Relaxed structures: TiV2Si6

Films of TiV2Si6 with (001) faces were cut to different thicknesses. Each has the bulk's composition, and bare surfaces. Indices refer to the conventional cell of the ordered crystal (C222). On the hexagonal axes of the simpler crystal in which Ti and V aren't told apart, (001) is of the type {0001}. The in-plane lattice was held at the bulk's, and all atoms relaxed.

TiV2Si6 (C222), relaxed in r2SCAN+D3(BJ)-ATM:
{"group": "C222", "cell": {"a": 4.583, "b": 7.902, "c": 6.366}, "sites": [["Si", "4g", 0, 0.3403, 0], ["Si", "8l", 0.244, 0.4163, 0.337], ["Ti", "2a", 0, 0, 0], ["V", "4k", 0.25, 0.25, 0.6677]]}

The (001) surface of TiV2Si6 (C222), 6.4 Å film, spin-polarized, relaxed in r2SCAN:
9
Lattice="4.5863 0.0011 0 -2.2777 3.9808 0 0 0 17.2948" pbc="T T F"
Si 1.177 0.661 6.468
Si 1.132 3.321 6.468
V -1.139 1.99 6.584
Ti 0 0 8.647
Si 2.241 1.361 8.647
Si 0.068 2.621 8.647
V 2.293 0.001 10.71
Si -0.011 1.35 10.827
Si 2.32 2.632 10.827

The (001) surface of TiV2Si6 (C222), 6.4 Å film, spin-polarized, relaxed in PBEsol:
9
Lattice="4.5759 -0.0006 0 -2.2739 3.9709 0 0 0 17.2948" pbc="T T F"
Si 1.174 0.657 6.457
Si 1.128 3.314 6.457
V -1.137 1.985 6.616
Ti 0 0 8.647
Si 2.247 1.349 8.647
Si 0.055 2.621 8.647
V 2.288 0 10.678
Si -0.013 1.345 10.838
Si 2.315 2.625 10.838

The (001) surface of TiV2Si6 (C222), 6.4 Å film, spin-polarized, relaxed in r2SCAN+D3(BJ)-ATM:
9
Lattice="4.5696 -0.0007 0 -2.2709 3.9654 0 0 0 17.2948" pbc="T T F"
Si 1.171 0.658 6.472
Si 1.128 3.306 6.472
V -1.135 1.983 6.587
Ti 0 0 8.647
Si 2.233 1.354 8.647
Si 0.066 2.611 8.647
V 2.285 0 10.708
Si -0.011 1.343 10.822
Si 2.309 2.621 10.822

The (001) surface of TiV2Si6 (C222), 12.8 Å film, relaxed in r2SCAN:
18
Lattice="4.5863 0.0011 0 -2.2777 3.9808 0 0 0 23.6727" pbc="T T F"
Si 1.25 0.701 6.431
Si 1.059 3.281 6.431
V -1.139 1.99 6.64
Ti 0 0 8.589
Si 2.247 1.353 8.65
Si 0.062 2.629 8.65
V 2.293 0.001 10.77
Si 0.018 1.35 10.786
Si 2.291 2.632 10.786
Si 1.163 0.686 12.887
V -1.139 1.99 12.903
Si 1.146 3.296 12.887
Si 2.251 1.36 15.023
Si 0.058 2.622 15.023
Ti 0 0 15.084
V 2.293 0.001 17.033
Si -0.013 1.433 17.242
Si 2.321 2.549 17.242

The (001) surface of TiV2Si6 (C222), 12.8 Å film, relaxed in PBEsol:
18
Lattice="4.5759 -0.0006 0 -2.2739 3.9709 0 0 0 23.6727" pbc="T T F"
Si 1.223 0.684 6.441
Si 1.079 3.286 6.441
V -1.137 1.985 6.638
Ti 0 0 8.603
Si 2.247 1.345 8.652
Si 0.055 2.625 8.652
V 2.288 0 10.772
Si 0.014 1.343 10.786
Si 2.288 2.627 10.786
Si 1.159 0.679 12.887
V -1.137 1.985 12.901
Si 1.143 3.291 12.887
Si 2.251 1.352 15.021
Si 0.051 2.618 15.021
Ti 0 0 15.07
V 2.288 0 17.034
Si -0.013 1.401 17.232
Si 2.315 2.569 17.232

The (001) surface of TiV2Si6 (C222), 12.8 Å film, relaxed in r2SCAN+D3(BJ)-ATM:
18
Lattice="4.5696 -0.0007 0 -2.2709 3.9654 0 0 0 23.6727" pbc="T T F"
Si 1.239 0.696 6.445
Si 1.059 3.269 6.445
V -1.135 1.983 6.652
Ti 0 0 8.602
Si 2.238 1.346 8.661
Si 0.06 2.619 8.661
V 2.285 0 10.774
Si 0.017 1.344 10.789
Si 2.282 2.621 10.789
Si 1.158 0.682 12.884
V -1.135 1.983 12.899
Si 1.141 3.282 12.884
Si 2.243 1.353 15.012
Si 0.056 2.611 15.012
Ti 0 0 15.071
V 2.285 0 17.021
Si -0.012 1.421 17.227
Si 2.311 2.544 17.227

The (001) surface of TiV2Si6 (C222), 19.1 Å film, relaxed in r2SCAN:
27
Lattice="4.5863 0.0011 0 -2.2777 3.9808 0 0 0 30.0507" pbc="T T F"
Si 1.249 0.701 6.429
Si 1.06 3.281 6.429
V -1.139 1.99 6.637
Ti 0 0 8.586
Si 2.246 1.354 8.645
Si 0.063 2.628 8.645
V 2.293 0.001 10.764
Si 0.013 1.349 10.783
Si 2.295 2.633 10.783
Si 1.165 0.692 12.872
V -1.139 1.99 12.904
Si 1.144 3.29 12.872
Ti 0 0 15.025
Si 2.249 1.356 15.025
Si 0.059 2.626 15.025
V 2.293 0.001 17.147
Si 0.022 1.354 17.179
Si 2.287 2.627 17.179
Si 1.164 0.682 19.268
V -1.139 1.99 19.287
Si 1.145 3.3 19.268
Si 2.249 1.36 21.406
Si 0.059 2.622 21.406
Ti 0 0 21.464
V 2.293 0.001 23.414
Si -0.012 1.432 23.621
Si 2.321 2.55 23.621

The (001) surface of TiV2Si6 (C222), 19.1 Å film, relaxed in PBEsol:
27
Lattice="4.5759 -0.0006 0 -2.2739 3.9709 0 0 0 30.0507" pbc="T T F"
Si 1.222 0.683 6.442
Si 1.08 3.287 6.442
V -1.137 1.985 6.637
Ti 0 0 8.604
Si 2.246 1.346 8.65
Si 0.055 2.625 8.65
V 2.288 0 10.77
Si 0.01 1.342 10.786
Si 2.292 2.628 10.786
Si 1.159 0.683 12.877
V -1.137 1.985 12.905
Si 1.143 3.287 12.877
Ti 0 0 15.025
Si 2.25 1.348 15.025
Si 0.052 2.623 15.025
V 2.288 0 17.145
Si 0.017 1.345 17.173
Si 2.285 2.625 17.173
Si 1.16 0.676 19.265
V -1.137 1.985 19.281
Si 1.142 3.294 19.265
Ti 0 0 21.447
Si 2.25 1.352 21.401
Si 0.052 2.618 21.401
V 2.288 0 23.414
Si -0.014 1.4 23.609
Si 2.316 2.571 23.609

The (001) surface of TiV2Si6 (C222), 19.1 Å film, relaxed in r2SCAN+D3(BJ)-ATM:
27
Lattice="4.5696 -0.0007 0 -2.2709 3.9654 0 0 0 30.0507" pbc="T T F"
Si 1.239 0.696 6.454
Si 1.06 3.269 6.454
V -1.135 1.983 6.659
Ti 0 0 8.61
Si 2.238 1.347 8.666
Si 0.061 2.618 8.666
V 2.285 0 10.779
Si 0.013 1.343 10.797
Si 2.286 2.622 10.797
Si 1.16 0.688 12.88
V -1.135 1.983 12.911
Si 1.139 3.277 12.88
Ti 0 0 15.025
Si 2.242 1.349 15.025
Si 0.057 2.616 15.025
V 2.285 0 17.14
Si 0.021 1.348 17.171
Si 2.278 2.616 17.171
Si 1.159 0.678 19.254
V -1.135 1.983 19.272
Si 1.139 3.287 19.254
Ti 0 0 21.441
Si 2.242 1.354 21.384
Si 0.057 2.611 21.384
V 2.285 0 23.392
Si -0.012 1.421 23.596
Si 2.31 2.544 23.596
